Relaxed surfaces of WB (Pnma)

Miller indices refer to the conventional cell with roughly a = 6.0 Å, b = 3.1 Å, c = 4.5 Å. A slab's termination, or an adsorbate's site, needn't be the most stable one. Unless it was free, the lattice is the bulk crystal's, which may come from another functional.

A (001) slab (8 B and 8 W atoms), relaxed in r2SCAN:
16
Lattice="3.0724 0 0 0 6.0078 0 0 0 22.4778" pbc="T T F"
B 2.304 0.252 7.378
W 0.768 1.916 7.506
B 0.768 5.69 7.789
W 2.304 4.133 8.388
W 2.304 1.056 9.597
B 0.768 2.814 9.603
B 2.304 3.219 10.56
W 0.768 4.949 10.696
W 0.768 1.946 11.782
B 2.304 0.215 11.918
W 2.304 4.06 12.881
B 0.768 5.818 12.875
W 2.304 1.129 14.09
B 0.768 2.687 14.689
W 0.768 4.92 14.972
B 2.304 3.256 15.1

A (001) slab with H2O added as an adsorbate (16 B, 2 H, 1 O and 16 W atoms), relaxed in r2SCAN with the first 16 atoms held:
35
Lattice="-6.1448 0 0 -3.0724 -6.0078 0 0 0 22.4778" pbc="T T F"
B -6.913 -5.755 6.128
B -3.84 -5.755 6.128
W -5.377 -4.092 6.256
W -2.304 -4.092 6.256
B -5.377 -0.317 6.539
B -2.304 -0.317 6.539
W -6.913 -1.875 7.138
W -3.84 -1.875 7.138
W -6.913 -4.951 8.347
W -3.84 -4.951 8.347
B -5.377 -3.193 8.353
B -2.304 -3.193 8.353
B -6.913 -2.788 9.31
B -3.84 -2.788 9.31
W -5.377 -1.058 9.446
W -2.304 -1.058 9.446
W -5.377 -4.057 10.538
W -2.304 -4.064 10.532
B -6.914 -5.792 10.67
B -3.839 -5.792 10.67
W -6.911 -1.945 11.637
W -3.842 -1.945 11.637
B -5.377 -0.196 11.637
B -2.304 -0.188 11.622
W -6.908 -4.875 12.834
W -3.846 -4.875 12.834
B -5.377 -3.266 13.33
B -2.304 -3.333 13.468
W -2.304 -1.092 13.715
B -6.913 -2.751 13.847
B -3.84 -2.751 13.847
W -5.377 -1.064 13.785
H -7.678 -5.881 15.987
H -3.075 -5.876 15.982
O -5.378 -0.459 15.979

A (001) slab with NH3 added as an adsorbate (16 B, 3 H, 1 N and 16 W atoms), relaxed in r2SCAN with the first 16 atoms held:
36
Lattice="-6.1448 0 0 -3.0724 -6.0078 0 0 0 22.4778" pbc="T T F"
B -6.913 -5.755 6.128
B -3.84 -5.755 6.128
W -5.377 -4.092 6.256
W -2.304 -4.092 6.256
B -5.377 -0.317 6.539
B -2.304 -0.317 6.539
W -6.913 -1.875 7.138
W -3.84 -1.875 7.138
W -6.913 -4.951 8.347
W -3.84 -4.951 8.347
B -5.377 -3.193 8.353
B -2.304 -3.193 8.353
B -6.913 -2.788 9.31
B -3.84 -2.788 9.31
W -5.377 -1.058 9.446
W -2.304 -1.058 9.446
W -5.377 -4.059 10.54
W -2.304 -4.07 10.533
B -6.913 -5.794 10.673
B -3.84 -5.794 10.673
W -6.909 -1.947 11.638
W -3.844 -1.947 11.638
B -5.377 -0.197 11.628
B -2.304 -0.189 11.622
W -6.912 -4.89 12.842
W -3.841 -4.89 12.842
B -5.377 -3.268 13.302
B -2.304 -3.342 13.474
W -2.304 -1.103 13.711
B -6.913 -2.76 13.842
B -3.841 -2.76 13.842
W -5.377 -1.067 13.802
N -5.377 -0.911 16.055
H -6.203 -0.407 16.353
H -4.55 -0.407 16.353
H -5.377 -1.833 16.474

A (001) slab (16 B and 16 W atoms), relaxed in r2SCAN with the first 16 atoms held:
32
Lattice="-6.1448 0 0 -3.0724 -6.0078 0 0 0 22.4778" pbc="T T F"
B -6.913 -5.755 6.128
B -3.84 -5.755 6.128
W -5.377 -4.092 6.256
W -2.304 -4.092 6.256
B -5.377 -0.317 6.539
B -2.304 -0.317 6.539
W -6.913 -1.875 7.138
W -3.84 -1.875 7.138
W -6.913 -4.951 8.347
W -3.84 -4.951 8.347
B -5.377 -3.193 8.353
B -2.304 -3.193 8.353
B -6.913 -2.788 9.31
B -3.84 -2.788 9.31
W -5.377 -1.058 9.446
W -2.304 -1.058 9.446
W -5.377 -4.063 10.534
W -2.304 -4.065 10.533
B -6.912 -5.794 10.67
B -3.842 -5.794 10.67
W -6.913 -1.949 11.631
W -3.84 -1.949 11.631
B -5.377 -0.19 11.627
B -2.304 -0.192 11.626
W -6.913 -4.884 12.838
W -3.84 -4.884 12.838
B -5.377 -3.317 13.411
B -2.304 -3.333 13.452
W -5.377 -1.093 13.725
W -2.304 -1.099 13.724
B -6.912 -2.759 13.848
B -3.841 -2.759 13.848
